Relaxed structures: Ag3Sn with Pb on 1 of 6 Sn sites

The cell and atoms relaxed within their starting symmetry. The learned potential PET-MAD chose the sites of any additives.

The crystal (Ag18PbSn5), relaxed in r2SCAN:
24
Lattice="7.1091 0.0005 -0.0012 3.2672 7.0027 0.0118 0.5741 1.6103 9.1735" pbc="T T T"
Ag 4.555 5.137 0.267
Ag 2.381 3.197 0.549
Pb 6.479 2.904 1.017
Ag 4.162 0.992 1.263
Ag 1.31 0.673 1.821
Sn 9.37 5.814 2.038
Ag 6.442 5.543 2.555
Ag 4.161 3.641 2.821
Ag 8.427 3.304 3.366
Ag 6.153 1.359 3.63
Sn 3.203 1.115 4.078
Ag 4.185 6.21 4.35
Ag 8.4 5.896 4.857
Sn 6.119 3.989 5.075
Ag 3.176 3.717 5.595
Ag 0.918 1.791 5.854
Ag 5.119 1.503 6.377
Ag 6.14 6.587 6.67
Sn 3.178 6.303 7.136
Ag 8.018 4.41 7.332
Ag 5.124 4.084 7.868
Sn 2.826 2.235 8.17
Ag 7.005 1.898 8.608
Ag 8.018 7.051 8.891
